Relaxed structures: Fm-3m CeO2(110) on Pnma La2TiO5(001)

2 cells of CeO2(110) on 1 of La2TiO5(001), with [1-10] along [010]; the film is strained by +2.2% and +1.4% in the plane and −1.5% along its normal. The learned potential PET-MAD placed the film on the substrate, for up to three pairs of terminations. DFT then relaxed up to 6 Å on each side of the interface, with the rest of the substrate held and the rest of the film rigid, and the same atoms of each slab alone.

The interface (20 Ce, 16 La, 80 O and 8 Ti atoms), relaxed in r2SCAN+rVV10:
124
Lattice="3.9194 0 0 0 10.9959 0 0 0 53.76" pbc="T T F"
O 2.942 2.511 6.799
La 0.976 3.834 7.023
O 2.947 8.784 7.366
O 2.945 5.235 7.662
Ti 0.974 8.959 7.794
O 0.979 10.551 8.501
La 2.939 1.129 8.703
O 0.978 2.503 8.929
O 0.983 7.912 9.229
La 2.944 6.413 9.53
O 0.984 5.174 10.316
O 2.937 2.94 10.617
Ti 0.994 3.421 10.6
O 2.939 10.926 10.867
La 0.98 9.537 11.291
O 2.94 8.006 11.605
O 0.98 3.003 12.389
La 2.939 1.494 12.694
O 0.98 0.092 13.162
O 0.98 8.112 13.415
Ti 2.939 7.625 13.454
O 2.939 5.906 13.932
La 0.98 4.445 14.44
O 2.939 3.089 14.602
O 2.939 8.587 15.083
La 0.98 9.943 15.246
O 2.939 0.408 15.754
Ti 2.939 2.127 16.232
O 0.98 2.614 16.271
O 0.98 5.59 16.524
La 2.939 6.992 16.991
O 0.98 8.501 17.297
O 2.939 2.495 18.078
La 0.98 4.004 18.383
O 2.939 5.406 18.851
O 2.939 8.382 19.104
Ti 0.98 8.868 19.142
O 0.98 10.588 19.621
La 2.939 1.053 20.129
O 0.98 2.409 20.291
O 0.98 7.906 20.773
La 2.939 6.551 20.935
O 0.98 5.09 21.442
Ti 0.98 3.371 21.921
O 2.939 2.884 21.96
O 2.939 10.904 22.213
La 0.98 9.502 22.68
O 2.939 7.993 22.986
O 0.981 3.05 23.785
La 2.94 1.52 24.079
O 0.98 0.147 24.481
Ti 2.969 7.615 24.826
O 0.977 8.075 24.753
O 2.95 5.935 25.499
La 0.985 4.394 25.922
O 2.944 3.062 26.124
O 2.937 8.678 26.336
La 0.978 9.997 26.544
O 2.938 0.463 27.147
Ti 2.935 2.127 27.775
O 0.984 2.579 27.855
O 0.981 5.447 28.033
La 2.939 6.944 28.231
O 0.98 8.475 28.384
O 2.943 2.664 29.64
Ce 0.982 4.038 29.943
O 2.94 5.307 30.095
O 2.938 10.766 30.203
O 2.939 8.078 30.296
Ce 0.982 9.433 30.33
O 0.981 2.6 31.763
Ce 2.941 1.19 31.867
O 0.98 5.313 31.964
Ce 2.94 6.653 32.018
O 0.98 8.059 32.09
O 0.98 10.886 32.057
O 2.94 2.545 33.777
Ce 0.981 3.917 33.814
O 2.94 5.256 33.863
O 2.94 8.037 33.915
Ce 0.98 9.44 33.925
O 2.939 10.8 33.879
Ce 2.939 1.177 35.741
O 0.98 2.549 35.742
O 0.98 5.303 35.74
Ce 2.939 6.675 35.741
O 0.98 8.047 35.742
O 0.98 10.801 35.74
O 2.939 2.554 37.628
Ce 0.98 3.926 37.629
O 2.94 5.298 37.629
O 2.939 8.052 37.628
Ce 0.98 9.424 37.629
O 2.94 10.796 37.629
Ce 2.939 1.177 39.516
O 0.98 2.549 39.517
O 0.98 5.303 39.515
Ce 2.939 6.675 39.516
O 0.98 8.047 39.517
O 0.98 10.801 39.515
O 2.939 2.554 41.403
Ce 0.98 3.926 41.403
O 2.94 5.298 41.404
O 2.939 8.052 41.403
Ce 0.98 9.424 41.403
O 2.94 10.796 41.404
Ce 2.94 1.176 43.226
Ce 2.94 6.674 43.226
O 0.979 2.539 43.277
O 0.98 5.303 43.275
O 0.979 8.037 43.277
O 0.98 10.801 43.275
O 2.938 2.545 45.163
O 2.941 5.301 45.161
O 2.938 8.043 45.163
O 2.941 10.799 45.161
Ce 0.98 3.92 45.29
Ce 0.98 9.418 45.29
Ce 2.945 1.169 46.859
Ce 2.945 6.666 46.859
O 0.975 2.445 46.984
O 0.984 5.367 46.987
O 0.975 7.943 46.984
O 0.984 10.865 46.987

The strained slab of Fm-3m CeO2(110) alone (20 Ce and 40 O atoms), relaxed in r2SCAN+rVV10:
60
Lattice="3.9194 0 0 0 10.9959 0 0 0 30.24" pbc="T T F"
O 2.941 2.625 6.686
O 2.938 5.205 6.683
O 2.942 8.123 6.686
O 2.939 10.703 6.683
Ce 0.972 3.92 6.818
Ce 0.971 9.419 6.818
Ce 2.937 1.173 8.414
Ce 2.937 6.671 8.414
O 0.979 2.553 8.519
O 0.977 5.294 8.517
O 0.98 8.051 8.519
O 0.978 10.792 8.517
O 2.938 2.555 10.41
Ce 0.979 3.923 10.45
O 2.937 5.289 10.409
O 2.938 8.053 10.41
Ce 0.98 9.421 10.45
O 2.938 10.787 10.409
Ce 2.938 1.175 12.288
O 0.979 2.547 12.289
O 0.978 5.301 12.287
Ce 2.938 6.673 12.288
O 0.979 8.045 12.289
O 0.978 10.799 12.287
O 2.938 2.552 14.175
Ce 0.978 3.924 14.175
O 2.938 5.296 14.176
O 2.938 8.05 14.175
Ce 0.978 9.422 14.175
O 2.938 10.794 14.176
Ce 2.938 1.175 16.063
O 0.979 2.547 16.064
O 0.978 5.301 16.062
Ce 2.938 6.673 16.063
O 0.979 8.045 16.064
O 0.978 10.799 16.062
O 2.938 2.552 17.95
O 2.938 8.05 17.95
Ce 0.978 3.924 17.951
O 2.938 5.296 17.951
Ce 0.978 9.422 17.951
O 2.938 10.794 17.951
Ce 2.939 1.174 19.773
O 0.977 2.537 19.824
O 0.979 5.301 19.822
Ce 2.939 6.672 19.773
O 0.977 8.035 19.824
O 0.979 10.799 19.822
O 2.936 2.543 21.71
O 2.94 5.299 21.708
O 2.936 8.041 21.71
O 2.94 10.797 21.708
Ce 0.978 3.918 21.837
Ce 0.978 9.416 21.837
Ce 2.944 1.167 23.406
Ce 2.944 6.665 23.406
O 0.973 2.443 23.531
O 0.982 5.365 23.534
O 0.973 7.941 23.531
O 0.982 10.863 23.534

The interface (20 Ce, 16 La, 80 O and 8 Ti atoms), relaxed in r2SCAN+rVV10:
124
Lattice="3.9194 0 0 0 10.9959 0 0 0 56" pbc="T T F"
La 2.939 7.465 6.538
O 0.976 6.422 6.879
O 0.981 9.132 7.041
O 2.94 8.225 8.769
Ti 0.977 8.872 8.805
O 0.979 10.458 9.633
La 2.939 1.049 9.846
O 0.979 2.314 9.955
O 0.981 7.804 10.485
La 2.941 6.545 10.661
O 0.983 5.094 11.218
Ti 0.985 3.352 11.52
O 2.938 2.851 11.589
O 2.939 10.923 11.847
La 0.98 9.512 12.243
O 2.939 7.957 12.584
O 0.98 3.003 13.38
La 2.939 1.494 13.685
O 0.98 0.092 14.152
Ti 2.939 7.625 14.444
O 0.98 8.112 14.406
O 2.939 5.906 14.923
La 0.98 4.445 15.431
O 2.939 3.089 15.593
O 2.939 8.587 16.074
La 0.98 9.943 16.236
O 2.939 0.408 16.744
Ti 2.939 2.127 17.223
O 0.98 2.614 17.261
O 0.98 5.59 17.515
La 2.939 6.992 17.982
O 0.98 8.501 18.288
O 2.939 2.495 19.069
La 0.98 4.004 19.374
O 2.939 5.406 19.841
O 2.939 8.382 20.095
Ti 0.98 8.868 20.133
O 0.98 10.588 20.612
La 2.939 1.053 21.12
O 0.98 2.409 21.282
O 0.98 7.906 21.763
La 2.939 6.551 21.925
O 0.98 5.09 22.433
Ti 0.98 3.371 22.912
O 2.939 2.884 22.95
O 2.939 10.904 23.204
La 0.98 9.502 23.671
O 2.939 7.993 23.976
O 0.98 3.005 24.762
La 2.939 1.466 25.107
O 0.98 0.068 25.527
Ti 2.939 7.636 25.841
O 0.98 8.109 25.78
O 2.939 5.886 26.182
La 0.979 4.437 26.641
O 2.939 3.171 26.861
O 2.939 8.674 27.407
La 0.98 9.925 27.538
O 2.939 0.515 27.87
Ti 2.939 2.172 28.542
O 0.979 2.8 28.508
O 2.939 2.196 30.354
O 2.938 5.263 30.721
La 0.979 3.896 30.812
O 0.978 10.783 32.52
O 0.978 2.415 32.593
Ce 2.938 6.478 32.64
O 0.978 7.799 32.556
Ce 2.938 0.988 32.658
O 0.978 5.172 32.752
Ce 0.978 9.2 34.313
O 2.938 7.857 34.439
O 2.938 10.575 34.388
O 2.938 2.301 34.458
Ce 0.978 3.735 34.516
O 2.938 5.074 34.516
O 0.978 7.832 36.327
O 0.978 10.584 36.312
Ce 2.938 0.928 36.355
O 0.978 2.322 36.354
O 0.978 5.091 36.373
Ce 2.938 6.477 36.359
O 2.938 2.328 38.224
Ce 0.978 3.699 38.224
O 2.938 5.071 38.225
O 2.938 7.825 38.224
Ce 0.978 9.197 38.224
O 2.938 10.569 38.225
Ce 2.938 0.95 40.112
O 0.978 2.322 40.113
O 0.978 5.077 40.111
Ce 2.938 6.448 40.112
O 0.978 7.82 40.113
O 0.978 10.575 40.111
O 2.938 2.328 41.999
Ce 0.978 3.699 41.999
O 2.938 5.071 42
O 2.938 7.825 41.999
Ce 0.978 9.197 41.999
O 2.938 10.569 42
Ce 2.938 0.95 43.887
O 0.978 2.322 43.888
O 0.978 5.077 43.886
Ce 2.938 6.448 43.887
O 0.978 7.82 43.888
O 0.978 10.575 43.886
Ce 0.979 3.699 45.709
Ce 0.979 9.197 45.709
O 2.938 2.328 45.759
O 2.937 5.062 45.761
O 2.938 7.825 45.759
O 2.937 10.56 45.761
O 0.98 2.325 47.645
O 0.977 5.068 47.646
O 0.98 7.823 47.645
O 0.977 10.566 47.646
Ce 2.938 0.945 47.774
Ce 2.938 6.443 47.774
Ce 0.984 3.691 49.343
Ce 0.984 9.189 49.343
O 2.942 2.392 49.471
O 2.933 4.968 49.468
O 2.942 7.89 49.471
O 2.933 10.466 49.468

The interface (20 Ce, 16 La, 80 O and 8 Ti atoms), relaxed in r2SCAN+rVV10:
124
Lattice="3.9194 0 0 0 10.9959 0 0 0 56" pbc="T T F"
La 2.944 6.976 6.81
O 0.983 8.088 6.898
O 2.899 5.631 8.383
O 2.946 8.518 8.591
Ti 0.978 8.883 8.716
O 0.982 10.592 9.151
La 2.939 1.161 9.74
O 0.978 2.38 9.917
O 0.983 7.931 10.29
La 2.94 6.422 10.506
O 0.98 5.184 11.287
O 2.939 2.945 11.53
Ti 0.984 3.417 11.482
O 2.939 10.953 11.709
La 0.98 9.495 12.217
O 2.94 8.036 12.54
O 0.98 3.003 13.306
La 2.939 1.494 13.611
O 0.98 0.092 14.079
O 0.98 8.112 14.332
Ti 2.939 7.625 14.371
O 2.939 5.906 14.849
La 0.98 4.445 15.357
O 2.939 3.089 15.519
O 2.939 8.587 16.001
La 0.98 9.943 16.163
O 2.939 0.408 16.671
Ti 2.939 2.127 17.149
O 0.98 2.614 17.188
O 0.98 5.59 17.441
La 2.939 6.992 17.908
O 0.98 8.501 18.214
O 2.939 2.495 18.995
La 0.98 4.004 19.3
O 2.939 5.406 19.768
O 2.939 8.382 20.021
Ti 0.98 8.868 20.06
O 0.98 10.588 20.538
La 2.939 1.053 21.046
O 0.98 2.409 21.208
O 0.98 7.906 21.69
La 2.939 6.551 21.852
O 0.98 5.09 22.36
Ti 0.98 3.371 22.838
O 2.939 2.884 22.877
O 2.939 10.904 23.13
La 0.98 9.502 23.597
O 2.939 7.993 23.903
O 0.98 3.048 24.699
La 2.939 1.495 24.989
O 0.98 0.08 25.43
O 0.979 8.112 25.709
Ti 2.942 7.624 25.762
O 2.941 5.867 26.062
La 0.98 4.467 26.685
O 2.939 3.116 26.762
O 2.939 8.663 27.348
La 0.979 9.956 27.414
O 2.938 0.524 27.791
Ti 2.938 2.199 28.407
O 0.979 2.535 28.417
O 2.937 4.577 29.173
O 2.937 2.164 30.383
La 0.977 3.982 30.355
O 0.978 5.577 32.219
O 0.975 0.106 32.394
Ce 2.935 1.376 32.407
O 0.976 2.784 32.439
O 0.971 8.178 32.37
Ce 2.935 6.973 32.483
Ce 0.974 9.703 34.133
Ce 0.976 4.149 34.195
O 2.936 5.586 34.175
O 2.933 8.293 34.205
O 2.934 0.017 34.25
O 2.935 2.816 34.254
O 0.975 0.068 36.114
Ce 2.934 1.426 36.123
O 0.975 2.809 36.112
O 0.975 5.557 36.096
Ce 2.934 6.94 36.135
O 0.974 8.29 36.104
O 2.934 0.058 37.987
O 2.934 2.812 37.985
Ce 0.974 4.184 37.986
O 2.934 5.556 37.987
O 2.934 8.31 37.985
Ce 0.974 9.682 37.986
O 0.974 0.063 39.873
Ce 2.934 1.435 39.873
O 0.975 2.807 39.874
O 0.974 5.561 39.873
Ce 2.934 6.933 39.873
O 0.975 8.305 39.874
O 2.934 0.058 41.762
O 2.934 2.812 41.76
Ce 0.974 4.184 41.761
O 2.934 5.556 41.762
O 2.934 8.31 41.76
Ce 0.974 9.682 41.761
O 0.974 0.063 43.648
Ce 2.934 1.435 43.648
O 0.975 2.807 43.649
O 0.974 5.561 43.648
Ce 2.934 6.933 43.648
O 0.975 8.305 43.649
O 2.933 0.048 45.522
O 2.935 2.812 45.52
Ce 0.975 4.183 45.471
O 2.933 5.546 45.522
O 2.935 8.31 45.52
Ce 0.975 9.681 45.471
O 0.973 0.054 47.408
O 0.976 2.81 47.406
O 0.973 5.552 47.408
O 0.976 8.308 47.406
Ce 2.934 1.429 47.535
Ce 2.934 6.927 47.535
Ce 0.98 4.176 49.104
Ce 0.98 9.673 49.104
O 2.938 2.876 49.232
O 2.929 5.452 49.229
O 2.938 8.374 49.232
O 2.929 10.95 49.229
